Relaxed crystal structures

CuNiS2 (Cmc21), relaxed in r2SCAN:
{"group": "Cmc2_1", "cell": {"a": 3.335, "b": 13.653, "c": 5.743}, "sites": [["Cu", "4a", 0, 0.0724, 0], ["Ni", "4a", 0, 0.3342, 0.0535], ["S", "4a", 0, 0.0813, 0.3833], ["S", "4a", 0, 0.2055, 0.7923]]}

Cu2MnS3 (Fdd2), relaxed in r2SCAN:
{"group": "Fdd2", "cell": {"a": 7.442, "b": 22.274, "c": 10.544}, "sites": [["Cu", "8a", 0, 0, 0], ["Cu", "8a", 0, 0, 0.4983], ["Cu", "16b", 0.0039, 0.1669, 0.4967], ["Mn", "16b", 0.004, 0.3321, 0.4978], ["S", "16b", -0.0046, 0.4178, 0.372], ["S", "16b", 0.0004, 0.2508, 0.8711], ["S", "16b", -0.0018, 0.0832, 0.3747]]}
